Relaxed structures from a DFT study of these cases:
- a 2-atom Pd cluster on bare TiN(111), ending in Ti
- a single Pd adatom on bare TiN(111), ending in Ti
- a 3-atom Pd cluster on bare TiN(111), ending in Ti
- a 4-atom Pd cluster on bare TiN(111), ending in Ti
- a 5-atom Pd cluster on bare TiN(111), ending in Ti
- a 6-atom Pd cluster on bare TiN(111), ending in Ti

They can include metastable forms and reference structures, such as a clean host or a free molecule. Learned potentials proposed many of the starting structures, and made any amorphous part.

A slab (N36O12Pd4Ti48, net moment 5.5 μB), relaxed in r2SCAN+rVV10 with the first 48 atoms held:
100
Lattice="10.3475 0 0 -5.1737 8.9612 0 0 0 26.7" pbc="T T F"
O 1.725 0 2
O 6.898 0 2
O -0.862 1.494 2
O 4.311 1.494 2
O 1.725 2.987 2
O 6.898 2.987 2
O -0.862 4.481 2
O 4.311 4.481 2
O -3.449 5.974 2
O 1.725 5.974 2
O -0.862 7.468 2
O 4.311 7.468 2
Ti 3.449 0 2.95
Ti 8.623 0 2.95
Ti 0.862 1.494 2.95
Ti 6.036 1.494 2.95
Ti -1.725 2.987 2.95
Ti 3.449 2.987 2.95
Ti 0.862 4.481 2.95
Ti 6.036 4.481 2.95
Ti -1.725 5.974 2.95
Ti 3.449 5.974 2.95
Ti -4.312 7.468 2.95
Ti 0.862 7.468 2.95
N 0 0 4.17
N 5.174 0 4.17
N 2.587 1.494 4.17
N 7.761 1.494 4.17
N 0 2.987 4.17
N 5.174 2.987 4.17
N -2.587 4.481 4.17
N 2.587 4.481 4.17
N 0 5.974 4.17
N 5.174 5.974 4.17
N -2.587 7.468 4.17
N 2.587 7.468 4.17
Ti 1.725 0 5.389
Ti 6.898 0 5.389
Ti -0.862 1.494 5.389
Ti 4.311 1.494 5.389
Ti 1.725 2.987 5.389
Ti 6.898 2.987 5.389
Ti -0.862 4.481 5.389
Ti 4.311 4.481 5.389
Ti -3.449 5.974 5.389
Ti 1.725 5.974 5.389
Ti -0.862 7.468 5.389
Ti 4.311 7.468 5.389
N 8.626 0.004 6.626
N 0.866 1.492 6.626
N 6.039 1.493 6.627
N -1.726 2.99 6.625
N 3.451 2.983 6.625
N 0.862 4.481 6.622
N 6.031 4.479 6.627
N -1.731 5.975 6.622
N 3.449 5.974 6.622
N 0.865 7.471 6.622
N 6.033 7.468 6.627
N -1.723 8.96 6.626
Ti -0.011 5.981 7.849
Ti 0.004 0.004 7.867
Ti 2.591 1.487 7.862
Ti 7.768 1.497 7.862
Ti 0.004 2.985 7.855
Ti 5.174 2.982 7.865
Ti 2.591 4.472 7.857
Ti 7.75 4.481 7.865
Ti 5.165 5.97 7.866
Ti -2.592 7.469 7.862
Ti 2.593 7.476 7.862
Ti 0.004 8.96 7.866
N 1.722 0 9.087
N 6.902 0.012 9.082
N -0.847 1.491 9.075
N 4.32 1.48 9.082
N 1.736 2.975 9.075
N 6.897 2.99 9.091
N -0.876 4.481 9.07
N 4.308 4.465 9.082
N 1.723 5.973 9.068
N 6.882 5.975 9.082
N -0.871 7.481 9.072
N 4.316 7.484 9.083
Ti 0.863 1.507 10.211
Ti 6.041 1.496 10.222
Ti -1.724 2.998 10.213
Ti 3.448 2.993 10.208
Ti 0.869 4.482 10.219
Ti 6.041 4.487 10.234
Ti -1.725 5.969 10.202
Ti 3.439 5.973 10.226
Ti 0.859 7.459 10.217
Ti 6.025 7.466 10.212
Ti -1.721 8.957 10.205
Ti 3.439 8.96 10.212
Pd -2.432 4.472 12.11
Pd 2.543 4.513 12.122
Pd 2.496 7.364 12.125
Pd 0.034 5.91 12.159

A slab (N36O12Pd4Ti48, net moment 1.9 μB), relaxed in RPBE with the first 48 atoms held:
100
Lattice="10.3475 0 0 -5.1737 8.9612 0 0 0 26.7" pbc="T T F"
O 1.725 0 2
O 6.898 0 2
O -0.862 1.494 2
O 4.311 1.494 2
O 1.725 2.987 2
O 6.898 2.987 2
O -0.862 4.481 2
O 4.311 4.481 2
O -3.449 5.974 2
O 1.725 5.974 2
O -0.862 7.468 2
O 4.311 7.468 2
Ti 3.449 0 2.95
Ti 8.623 0 2.95
Ti 0.862 1.494 2.95
Ti 6.036 1.494 2.95
Ti -1.725 2.987 2.95
Ti 3.449 2.987 2.95
Ti 0.862 4.481 2.95
Ti 6.036 4.481 2.95
Ti -1.725 5.974 2.95
Ti 3.449 5.974 2.95
Ti -4.312 7.468 2.95
Ti 0.862 7.468 2.95
N 0 0 4.17
N 5.174 0 4.17
N 2.587 1.494 4.17
N 7.761 1.494 4.17
N 0 2.987 4.17
N 5.174 2.987 4.17
N -2.587 4.481 4.17
N 2.587 4.481 4.17
N 0 5.974 4.17
N 5.174 5.974 4.17
N -2.587 7.468 4.17
N 2.587 7.468 4.17
Ti 1.725 0 5.389
Ti 6.898 0 5.389
Ti -0.862 1.494 5.389
Ti 4.311 1.494 5.389
Ti 1.725 2.987 5.389
Ti 6.898 2.987 5.389
Ti -0.862 4.481 5.389
Ti 4.311 4.481 5.389
Ti -3.449 5.974 5.389
Ti 1.725 5.974 5.389
Ti -0.862 7.468 5.389
Ti 4.311 7.468 5.389
N 8.626 0.002 6.661
N 0.867 1.494 6.66
N 6.041 1.493 6.661
N -1.727 2.991 6.659
N 3.449 2.983 6.66
N 0.861 4.48 6.656
N 6.031 4.478 6.66
N -1.729 5.976 6.658
N 3.448 5.975 6.658
N 0.864 7.47 6.657
N 6.033 7.469 6.66
N -1.724 8.958 6.66
Ti 0.006 0.006 7.92
Ti 2.592 1.485 7.918
Ti 7.771 1.498 7.917
Ti 0.002 2.987 7.914
Ti 5.173 2.979 7.917
Ti 2.588 4.472 7.913
Ti 7.748 4.484 7.92
Ti -0.01 5.982 7.907
Ti 5.166 5.97 7.918
Ti -2.593 7.468 7.918
Ti 2.593 7.476 7.917
Ti 0.005 8.959 7.921
N -0.872 4.479 9.147
N 1.725 5.973 9.139
N 6.901 0.014 9.161
N -0.846 1.496 9.161
N 4.322 1.478 9.164
N 1.731 2.975 9.158
N 6.894 2.986 9.166
N 4.309 4.468 9.157
N 6.879 5.98 9.165
N -0.872 7.481 9.157
N 4.318 7.48 9.16
N -3.45 8.96 9.169
Ti 0.866 1.502 10.297
Ti 6.042 1.492 10.313
Ti -1.73 3.008 10.313
Ti 3.449 2.994 10.295
Ti 0.873 4.497 10.328
Ti 6.042 4.483 10.322
Ti -1.723 5.957 10.303
Ti 3.43 5.971 10.328
Ti 0.867 7.452 10.32
Ti 6.022 7.473 10.301
Ti -1.723 8.958 10.293
Ti 3.443 8.958 10.298
Pd -2.485 4.449 12.286
Pd 2.576 4.475 12.302
Pd 0.023 5.935 12.338
Pd 2.532 7.41 12.301

A slab (N36O12Pd4Ti48, net moment 6.9 μB), relaxed in r2SCAN+rVV10 with the first 48 atoms held:
100
Lattice="10.3475 0 0 -5.1737 8.9612 0 0 0 26.7" pbc="T T F"
O 1.725 0 2
O 6.898 0 2
O -0.862 1.494 2
O 4.311 1.494 2
O 1.725 2.987 2
O 6.898 2.987 2
O -0.862 4.481 2
O 4.311 4.481 2
O -3.449 5.974 2
O 1.725 5.974 2
O -0.862 7.468 2
O 4.311 7.468 2
Ti 3.449 0 2.95
Ti 8.623 0 2.95
Ti 0.862 1.494 2.95
Ti 6.036 1.494 2.95
Ti -1.725 2.987 2.95
Ti 3.449 2.987 2.95
Ti 0.862 4.481 2.95
Ti 6.036 4.481 2.95
Ti -1.725 5.974 2.95
Ti 3.449 5.974 2.95
Ti -4.312 7.468 2.95
Ti 0.862 7.468 2.95
N 0 0 4.17
N 5.174 0 4.17
N 2.587 1.494 4.17
N 7.761 1.494 4.17
N 0 2.987 4.17
N 5.174 2.987 4.17
N -2.587 4.481 4.17
N 2.587 4.481 4.17
N 0 5.974 4.17
N 5.174 5.974 4.17
N -2.587 7.468 4.17
N 2.587 7.468 4.17
Ti 1.725 0 5.389
Ti 6.898 0 5.389
Ti -0.862 1.494 5.389
Ti 4.311 1.494 5.389
Ti 1.725 2.987 5.389
Ti 6.898 2.987 5.389
Ti -0.862 4.481 5.389
Ti 4.311 4.481 5.389
Ti -3.449 5.974 5.389
Ti 1.725 5.974 5.389
Ti -0.862 7.468 5.389
Ti 4.311 7.468 5.389
N 3.45 0.001 6.622
N 0.854 1.494 6.624
N 6.035 1.494 6.622
N 3.45 2.986 6.622
N 8.617 2.989 6.627
N 0.864 4.475 6.627
N 6.04 4.488 6.624
N -1.721 5.978 6.627
N 3.453 5.97 6.627
N -4.31 7.473 6.627
N 0.866 7.461 6.624
N 3.444 8.96 6.627
Ti 10.334 0.002 7.861
Ti 2.573 1.494 7.855
Ti 7.755 1.494 7.864
Ti -0.014 2.985 7.861
Ti 5.181 3 7.855
Ti -2.582 4.494 7.861
Ti 2.59 4.476 7.864
Ti 0.009 5.964 7.861
Ti 5.183 5.985 7.861
Ti -2.584 7.473 7.864
Ti 2.592 7.455 7.861
Ti 0.007 8.949 7.855
N 1.711 0.006 9.074
N 4.312 1.494 9.067
N 9.467 1.494 9.082
N 1.711 2.982 9.074
N 6.9 3.002 9.073
N -0.862 4.481 9.091
N 4.323 4.49 9.074
N -3.44 5.99 9.082
N 1.734 5.958 9.082
N -0.85 7.459 9.073
N 4.311 7.468 9.091
N 1.727 8.946 9.073
Ti 3.458 0.015 10.246
Ti 8.605 0.004 10.209
Ti 0.867 1.494 10.206
Ti 6.019 1.494 10.246
Ti 3.458 2.973 10.246
Ti 8.605 2.984 10.209
Ti 0.874 4.467 10.209
Ti 6.034 4.476 10.206
Ti -1.719 5.992 10.209
Ti 3.455 5.957 10.209
Ti -4.3 7.481 10.209
Ti 0.86 7.472 10.206
Pd 5.133 0.07 12.136
Pd 2.668 1.493 12.136
Pd 5.133 2.916 12.136
Pd 4.311 1.493 14.198

A slab (N36O12Pd4Ti48, net moment 2.8 μB), relaxed in RPBE with the first 48 atoms held:
100
Lattice="10.3475 0 0 -5.1737 8.9612 0 0 0 26.7" pbc="T T F"
O 1.725 0 2
O 6.898 0 2
O -0.862 1.494 2
O 4.311 1.494 2
O 1.725 2.987 2
O 6.898 2.987 2
O -0.862 4.481 2
O 4.311 4.481 2
O -3.449 5.974 2
O 1.725 5.974 2
O -0.862 7.468 2
O 4.311 7.468 2
Ti 3.449 0 2.95
Ti 8.623 0 2.95
Ti 0.862 1.494 2.95
Ti 6.036 1.494 2.95
Ti -1.725 2.987 2.95
Ti 3.449 2.987 2.95
Ti 0.862 4.481 2.95
Ti 6.036 4.481 2.95
Ti -1.725 5.974 2.95
Ti 3.449 5.974 2.95
Ti -4.312 7.468 2.95
Ti 0.862 7.468 2.95
N 0 0 4.17
N 5.174 0 4.17
N 2.587 1.494 4.17
N 7.761 1.494 4.17
N 0 2.987 4.17
N 5.174 2.987 4.17
N -2.587 4.481 4.17
N 2.587 4.481 4.17
N 0 5.974 4.17
N 5.174 5.974 4.17
N -2.587 7.468 4.17
N 2.587 7.468 4.17
Ti 1.725 0 5.389
Ti 6.898 0 5.389
Ti -0.862 1.494 5.389
Ti 4.311 1.494 5.389
Ti 1.725 2.987 5.389
Ti 6.898 2.987 5.389
Ti -0.862 4.481 5.389
Ti 4.311 4.481 5.389
Ti -3.449 5.974 5.389
Ti 1.725 5.974 5.389
Ti -0.862 7.468 5.389
Ti 4.311 7.468 5.389
N 3.45 0.001 6.656
N 0.857 1.494 6.659
N 6.035 1.494 6.656
N 3.449 2.987 6.656
N 8.617 2.99 6.661
N 0.863 4.474 6.661
N 6.039 4.486 6.659
N -1.72 5.978 6.661
N 3.454 5.97 6.661
N -4.31 7.474 6.661
N 0.865 7.463 6.659
N 3.443 8.959 6.661
Ti 10.331 0.003 7.917
Ti 2.575 1.494 7.916
Ti 7.754 1.494 7.92
Ti -0.017 2.985 7.917
Ti 5.18 2.997 7.916
Ti -2.581 4.496 7.917
Ti 2.59 4.475 7.92
Ti 0.01 5.961 7.917
Ti 5.184 5.987 7.917
Ti -2.583 7.474 7.919
Ti 2.593 7.452 7.917
Ti 0.006 8.951 7.916
N 4.311 1.494 9.139
N 1.711 0.003 9.154
N 9.462 1.494 9.165
N 1.711 2.985 9.154
N 6.903 3.001 9.154
N -0.862 4.481 9.173
N 4.321 4.492 9.154
N -3.438 5.994 9.165
N 1.736 5.954 9.165
N -0.853 7.457 9.154
N 4.311 7.468 9.173
N 1.729 8.948 9.154
Ti 3.464 0.026 10.346
Ti 8.604 0.001 10.299
Ti 0.865 1.494 10.297
Ti 6.006 1.494 10.346
Ti 3.464 2.961 10.346
Ti 8.604 2.987 10.299
Ti 0.872 4.465 10.299
Ti 6.035 4.479 10.297
Ti -1.716 5.991 10.299
Ti 3.458 5.958 10.299
Ti -4.302 7.484 10.299
Ti 0.861 7.47 10.297
Pd 5.14 0.057 12.31
Pd 2.653 1.493 12.31
Pd 5.14 2.929 12.31
Pd 4.311 1.493 14.455

A slab (N36O12Pd5Ti48), relaxed in PBEsol with the first 48 atoms held:
101
Lattice="10.3475 0 0 -5.1737 8.9612 0 0 0 26.7" pbc="T T F"
O 1.725 0 2
O 6.898 0 2
O -0.862 1.494 2
O 4.311 1.494 2
O 1.725 2.987 2
O 6.898 2.987 2
O -0.862 4.481 2
O 4.311 4.481 2
O -3.449 5.974 2
O 1.725 5.974 2
O -0.862 7.468 2
O 4.311 7.468 2
Ti 3.449 0 2.95
Ti 8.623 0 2.95
Ti 0.862 1.494 2.95
Ti 6.036 1.494 2.95
Ti -1.725 2.987 2.95
Ti 3.449 2.987 2.95
Ti 0.862 4.481 2.95
Ti 6.036 4.481 2.95
Ti -1.725 5.974 2.95
Ti 3.449 5.974 2.95
Ti -4.312 7.468 2.95
Ti 0.862 7.468 2.95
N 0 0 4.17
N 5.174 0 4.17
N 2.587 1.494 4.17
N 7.761 1.494 4.17
N 0 2.987 4.17
N 5.174 2.987 4.17
N -2.587 4.481 4.17
N 2.587 4.481 4.17
N 0 5.974 4.17
N 5.174 5.974 4.17
N -2.587 7.468 4.17
N 2.587 7.468 4.17
Ti 1.725 0 5.389
Ti 6.898 0 5.389
Ti -0.862 1.494 5.389
Ti 4.311 1.494 5.389
Ti 1.725 2.987 5.389
Ti 6.898 2.987 5.389
Ti -0.862 4.481 5.389
Ti 4.311 4.481 5.389
Ti -3.449 5.974 5.389
Ti 1.725 5.974 5.389
Ti -0.862 7.468 5.389
Ti 4.311 7.468 5.389
N 3.443 0.001 6.611
N 0.86 1.496 6.611
N 6.03 1.496 6.604
N -1.723 2.996 6.607
N 3.442 2.991 6.612
N 0.865 4.485 6.615
N 6.038 4.484 6.611
N -1.716 5.979 6.615
N 3.458 5.972 6.615
N -4.308 7.466 6.615
N 0.865 7.468 6.611
N 3.451 8.957 6.606
Ti 2.575 1.495 7.835
Ti 7.752 1.495 7.807
Ti 0.003 2.999 7.837
Ti 5.165 2.994 7.832
Ti -2.586 4.493 7.838
Ti 2.584 4.486 7.845
Ti 0.014 5.976 7.842
Ti 5.188 5.973 7.842
Ti -2.59 7.465 7.844
Ti 2.588 7.458 7.836
Ti -0.008 8.957 7.831
Ti 5.178 8.951 7.836
N -0.864 1.497 9.025
N 4.294 1.496 9.043
N 6.894 3.008 9.029
N 1.72 8.946 9.029
N 1.724 3.002 9.059
N -0.858 4.497 9.06
N 4.31 4.486 9.065
N -3.431 5.98 9.073
N 1.743 5.972 9.072
N -0.864 7.467 9.065
N 4.316 7.455 9.058
N -3.449 8.953 9.058
Ti 6.043 1.5 10.118
Ti 3.468 0.01 10.177
Ti 8.623 0.022 10.158
Ti 0.845 1.498 10.171
Ti 3.466 2.987 10.177
Ti 8.621 2.975 10.161
Ti 0.856 4.469 10.166
Ti 6.035 4.47 10.164
Ti -1.713 5.98 10.165
Ti 3.461 5.977 10.163
Ti -4.316 7.492 10.163
Ti 0.862 7.491 10.162
Pd 5.276 0.035 12.058
Pd 10.238 0.096 12.078
Pd 7.755 1.496 12.123
Pd -0.113 2.897 12.076
Pd 5.273 2.953 12.058

A slab (N36O12Pd5Ti48), relaxed in PBEsol with the first 48 atoms held:
101
Lattice="10.3475 0 0 -5.1737 8.9612 0 0 0 26.7" pbc="T T F"
O 1.725 0 2
O 6.898 0 2
O -0.862 1.494 2
O 4.311 1.494 2
O 1.725 2.987 2
O 6.898 2.987 2
O -0.862 4.481 2
O 4.311 4.481 2
O -3.449 5.974 2
O 1.725 5.974 2
O -0.862 7.468 2
O 4.311 7.468 2
Ti 3.449 0 2.95
Ti 8.623 0 2.95
Ti 0.862 1.494 2.95
Ti 6.036 1.494 2.95
Ti -1.725 2.987 2.95
Ti 3.449 2.987 2.95
Ti 0.862 4.481 2.95
Ti 6.036 4.481 2.95
Ti -1.725 5.974 2.95
Ti 3.449 5.974 2.95
Ti -4.312 7.468 2.95
Ti 0.862 7.468 2.95
N 0 0 4.17
N 5.174 0 4.17
N 2.587 1.494 4.17
N 7.761 1.494 4.17
N 0 2.987 4.17
N 5.174 2.987 4.17
N -2.587 4.481 4.17
N 2.587 4.481 4.17
N 0 5.974 4.17
N 5.174 5.974 4.17
N -2.587 7.468 4.17
N 2.587 7.468 4.17
Ti 1.725 0 5.389
Ti 6.898 0 5.389
Ti -0.862 1.494 5.389
Ti 4.311 1.494 5.389
Ti 1.725 2.987 5.389
Ti 6.898 2.987 5.389
Ti -0.862 4.481 5.389
Ti 4.311 4.481 5.389
Ti -3.449 5.974 5.389
Ti 1.725 5.974 5.389
Ti -0.862 7.468 5.389
Ti 4.311 7.468 5.389
N 8.624 0.002 6.609
N 0.864 1.497 6.609
N 6.031 1.496 6.609
N -1.727 2.994 6.606
N 3.448 2.989 6.611
N 0.866 4.487 6.609
N 6.035 4.482 6.613
N -1.722 5.977 6.613
N 3.458 5.976 6.613
N -4.308 7.465 6.614
N 0.865 7.471 6.611
N -1.728 8.957 6.613
Ti 2.589 1.485 7.831
Ti 7.751 1.503 7.823
Ti -0.002 2.999 7.823
Ti 5.169 2.986 7.834
Ti -2.589 4.486 7.843
Ti 2.595 4.489 7.84
Ti 0.006 5.979 7.833
Ti 5.183 5.973 7.845
Ti -2.589 7.462 7.845
Ti 2.595 7.463 7.83
Ti -5.167 8.953 7.834
Ti -0.011 8.959 7.839
N 6.892 0 9.035
N -0.86 1.496 9.025
N 1.731 2.995 9.035
N 6.894 3.01 9.049
N -0.875 4.499 9.049
N 4.304 1.49 9.057
N 4.314 4.487 9.066
N -3.44 5.965 9.077
N 1.738 5.98 9.057
N -0.864 7.469 9.067
N 4.322 7.462 9.058
N -3.445 8.952 9.059
Ti 6.049 1.49 10.142
Ti 0.869 4.475 10.144
Ti 3.472 0.014 10.182
Ti 8.636 0.02 10.164
Ti 0.85 1.497 10.168
Ti -1.715 2.98 10.164
Ti 3.428 3.01 10.165
Ti 6.033 4.48 10.155
Ti -1.715 5.98 10.155
Ti 3.438 5.968 10.183
Ti -4.318 7.491 10.16
Ti 0.862 7.499 10.164
Pd 5.375 0.023 12.061
Pd -0.041 0.072 12.075
Pd 7.849 1.471 12.1
Pd -0.026 2.902 12.098
Pd 2.473 4.322 12.06

A slab (N36O12Pd5Ti48), relaxed in PBEsol with the first 48 atoms held:
101
Lattice="10.3475 0 0 -5.1737 8.9612 0 0 0 26.7" pbc="T T F"
O 1.725 0 2
O 6.898 0 2
O -0.862 1.494 2
O 4.311 1.494 2
O 1.725 2.987 2
O 6.898 2.987 2
O -0.862 4.481 2
O 4.311 4.481 2
O -3.449 5.974 2
O 1.725 5.974 2
O -0.862 7.468 2
O 4.311 7.468 2
Ti 3.449 0 2.95
Ti 8.623 0 2.95
Ti 0.862 1.494 2.95
Ti 6.036 1.494 2.95
Ti -1.725 2.987 2.95
Ti 3.449 2.987 2.95
Ti 0.862 4.481 2.95
Ti 6.036 4.481 2.95
Ti -1.725 5.974 2.95
Ti 3.449 5.974 2.95
Ti -4.312 7.468 2.95
Ti 0.862 7.468 2.95
N 0 0 4.17
N 5.174 0 4.17
N 2.587 1.494 4.17
N 7.761 1.494 4.17
N 0 2.987 4.17
N 5.174 2.987 4.17
N -2.587 4.481 4.17
N 2.587 4.481 4.17
N 0 5.974 4.17
N 5.174 5.974 4.17
N -2.587 7.468 4.17
N 2.587 7.468 4.17
Ti 1.725 0 5.389
Ti 6.898 0 5.389
Ti -0.862 1.494 5.389
Ti 4.311 1.494 5.389
Ti 1.725 2.987 5.389
Ti 6.898 2.987 5.389
Ti -0.862 4.481 5.389
Ti 4.311 4.481 5.389
Ti -3.449 5.974 5.389
Ti 1.725 5.974 5.389
Ti -0.862 7.468 5.389
Ti 4.311 7.468 5.389
N 3.451 0 6.615
N 8.626 0.006 6.614
N 0.871 1.489 6.611
N 6.032 1.5 6.612
N -1.725 2.99 6.611
N 3.451 2.983 6.614
N 0.871 4.484 6.606
N 6.03 4.484 6.613
N -1.727 5.976 6.608
N 3.451 5.98 6.616
N 0.868 7.478 6.611
N 6.035 7.464 6.613
Ti 5.185 0.012 7.845
Ti 7.748 1.502 7.837
Ti 0.025 2.99 7.825
Ti 2.593 4.472 7.84
Ti 7.745 4.487 7.838
Ti 0.006 5.978 7.82
Ti -2.601 7.458 7.845
Ti -5.166 8.947 7.845
Ti 2.592 1.486 7.857
Ti 5.171 2.986 7.855
Ti 5.168 5.979 7.857
Ti 2.593 7.492 7.853
N -0.856 1.49 9.002
N -0.859 4.479 8.989
N 1.738 5.976 9.004
N -0.865 7.475 9.002
N 6.898 0.009 9.076
N 4.317 1.501 9.081
N 1.732 2.995 9.066
N 6.884 2.988 9.069
N 4.317 4.477 9.076
N 6.894 5.979 9.077
N 4.32 7.48 9.085
N -3.45 8.954 9.074
Ti -1.708 2.999 10.13
Ti 6.046 4.487 10.149
Ti 8.642 0.041 10.176
Ti 0.843 1.506 10.155
Ti 6.032 1.49 10.157
Ti 3.44 2.997 10.157
Ti 0.854 4.507 10.177
Ti -1.699 5.965 10.166
Ti 3.43 5.983 10.155
Ti 0.852 7.447 10.179
Ti -4.301 7.475 10.172
Ti -1.707 8.935 10.156
Pd -0.76 1.675 12.046
Pd -0.81 4.508 12.117
Pd 1.645 5.942 12.078
Pd -0.824 7.305 12.085
Pd 0.041 5.94 14.144

A slab (N36O12Pd5Ti48), relaxed in PBEsol with the first 48 atoms held:
101
Lattice="10.3475 0 0 -5.1737 8.9612 0 0 0 26.7" pbc="T T F"
O 1.725 0 2
O 6.898 0 2
O -0.862 1.494 2
O 4.311 1.494 2
O 1.725 2.987 2
O 6.898 2.987 2
O -0.862 4.481 2
O 4.311 4.481 2
O -3.449 5.974 2
O 1.725 5.974 2
O -0.862 7.468 2
O 4.311 7.468 2
Ti 3.449 0 2.95
Ti 8.623 0 2.95
Ti 0.862 1.494 2.95
Ti 6.036 1.494 2.95
Ti -1.725 2.987 2.95
Ti 3.449 2.987 2.95
Ti 0.862 4.481 2.95
Ti 6.036 4.481 2.95
Ti -1.725 5.974 2.95
Ti 3.449 5.974 2.95
Ti -4.312 7.468 2.95
Ti 0.862 7.468 2.95
N 0 0 4.17
N 5.174 0 4.17
N 2.587 1.494 4.17
N 7.761 1.494 4.17
N 0 2.987 4.17
N 5.174 2.987 4.17
N -2.587 4.481 4.17
N 2.587 4.481 4.17
N 0 5.974 4.17
N 5.174 5.974 4.17
N -2.587 7.468 4.17
N 2.587 7.468 4.17
Ti 1.725 0 5.389
Ti 6.898 0 5.389
Ti -0.862 1.494 5.389
Ti 4.311 1.494 5.389
Ti 1.725 2.987 5.389
Ti 6.898 2.987 5.389
Ti -0.862 4.481 5.389
Ti 4.311 4.481 5.389
Ti -3.449 5.974 5.389
Ti 1.725 5.974 5.389
Ti -0.862 7.468 5.389
Ti 4.311 7.468 5.389
N 8.63 0.004 6.614
N 0.865 1.498 6.615
N 6.044 1.488 6.615
N 3.453 2.98 6.607
N 8.62 2.989 6.616
N 0.854 4.481 6.607
N 6.036 4.476 6.61
N -1.734 5.978 6.615
N 3.449 5.974 6.604
N -4.311 7.476 6.614
N 0.858 7.465 6.61
N -1.721 8.96 6.616
Ti 0.009 0.015 7.841
Ti 2.592 1.487 7.842
Ti 7.774 1.494 7.849
Ti -0.008 2.988 7.842
Ti 5.183 2.973 7.84
Ti 2.58 4.469 7.813
Ti 7.752 4.483 7.84
Ti -0.017 5.975 7.84
Ti 5.179 5.978 7.827
Ti -2.593 7.479 7.849
Ti 2.588 7.475 7.827
Ti 0.006 8.955 7.84
N 1.715 2.971 9.048
N 4.317 4.468 9.02
N 1.711 5.973 9.02
N 4.32 7.483 9.041
N 1.732 0.011 9.081
N 6.912 0.006 9.062
N -0.857 1.506 9.081
N 4.318 1.476 9.063
N 6.908 2.974 9.065
N -0.881 4.477 9.063
N -3.451 5.989 9.062
N -0.878 7.47 9.065
Ti 0.867 1.502 10.145
Ti 3.446 5.969 10.137
Ti 6.028 1.506 10.18
Ti 3.458 3.005 10.159
Ti 8.615 2.994 10.163
Ti 0.873 4.498 10.159
Ti 6.008 4.478 10.166
Ti -1.709 5.974 10.18
Ti 0.873 7.442 10.166
Ti 6.019 7.448 10.17
Ti 3.44 8.936 10.17
Ti -1.715 8.958 10.163
Pd 5.068 3.142 12.082
Pd 2.617 4.533 12.125
Pd 0.186 5.96 12.082
Pd 5.09 5.969 12.096
Pd 2.624 7.392 12.096

A slab (N36O12Pd5Ti48), relaxed in PBEsol with the first 48 atoms held:
101
Lattice="10.3475 0 0 -5.1737 8.9612 0 0 0 26.7" pbc="T T F"
O 1.725 0 2
O 6.898 0 2
O -0.862 1.494 2
O 4.311 1.494 2
O 1.725 2.987 2
O 6.898 2.987 2
O -0.862 4.481 2
O 4.311 4.481 2
O -3.449 5.974 2
O 1.725 5.974 2
O -0.862 7.468 2
O 4.311 7.468 2
Ti 3.449 0 2.95
Ti 8.623 0 2.95
Ti 0.862 1.494 2.95
Ti 6.036 1.494 2.95
Ti -1.725 2.987 2.95
Ti 3.449 2.987 2.95
Ti 0.862 4.481 2.95
Ti 6.036 4.481 2.95
Ti -1.725 5.974 2.95
Ti 3.449 5.974 2.95
Ti -4.312 7.468 2.95
Ti 0.862 7.468 2.95
N 0 0 4.17
N 5.174 0 4.17
N 2.587 1.494 4.17
N 7.761 1.494 4.17
N 0 2.987 4.17
N 5.174 2.987 4.17
N -2.587 4.481 4.17
N 2.587 4.481 4.17
N 0 5.974 4.17
N 5.174 5.974 4.17
N -2.587 7.468 4.17
N 2.587 7.468 4.17
Ti 1.725 0 5.389
Ti 6.898 0 5.389
Ti -0.862 1.494 5.389
Ti 4.311 1.494 5.389
Ti 1.725 2.987 5.389
Ti 6.898 2.987 5.389
Ti -0.862 4.481 5.389
Ti 4.311 4.481 5.389
Ti -3.449 5.974 5.389
Ti 1.725 5.974 5.389
Ti -0.862 7.468 5.389
Ti 4.311 7.468 5.389
N 3.451 0.002 6.609
N 0.856 1.496 6.612
N 6.038 1.488 6.606
N 3.449 2.988 6.607
N 8.619 2.986 6.612
N 0.86 4.474 6.613
N 6.042 4.486 6.605
N -1.72 5.981 6.614
N 3.453 5.973 6.611
N -4.309 7.478 6.612
N 0.862 7.462 6.613
N 3.444 8.954 6.615
Ti 10.339 0.009 7.842
Ti 2.573 1.495 7.833
Ti 7.759 1.488 7.841
Ti -0.016 2.982 7.841
Ti 5.189 2.992 7.819
Ti -2.577 4.491 7.832
Ti 2.583 4.481 7.833
Ti 0.006 5.963 7.844
Ti 5.188 5.989 7.834
Ti 2.582 7.448 7.84
Ti -2.587 7.479 7.841
Ti 0.006 8.951 7.839
N 4.311 1.496 9.025
N 6.915 2.988 9.042
N 4.317 4.487 9.026
N 1.714 0.007 9.059
N 9.464 1.489 9.074
N 1.712 2.983 9.05
N -0.86 4.482 9.078
N -3.429 5.991 9.06
N 1.717 5.957 9.071
N -0.855 7.459 9.056
N 4.311 7.474 9.064
N 1.731 8.953 9.055
Ti 8.609 2.984 10.137
Ti 0.877 4.465 10.145
Ti 6.017 4.486 10.136
Ti -1.713 5.993 10.149
Ti 3.463 0.036 10.196
Ti 0.884 1.488 10.159
Ti 6.007 1.505 10.19
Ti 3.467 2.965 10.188
Ti 3.482 5.959 10.159
Ti 6.031 7.446 10.182
Ti 0.852 7.494 10.163
Ti 3.433 8.956 10.16
Pd 5.113 0.186 12.111
Pd 2.686 1.527 12.098
Pd 5.088 2.961 12.134
Pd 5.067 5.789 12.064
Pd 4.276 1.545 14.185
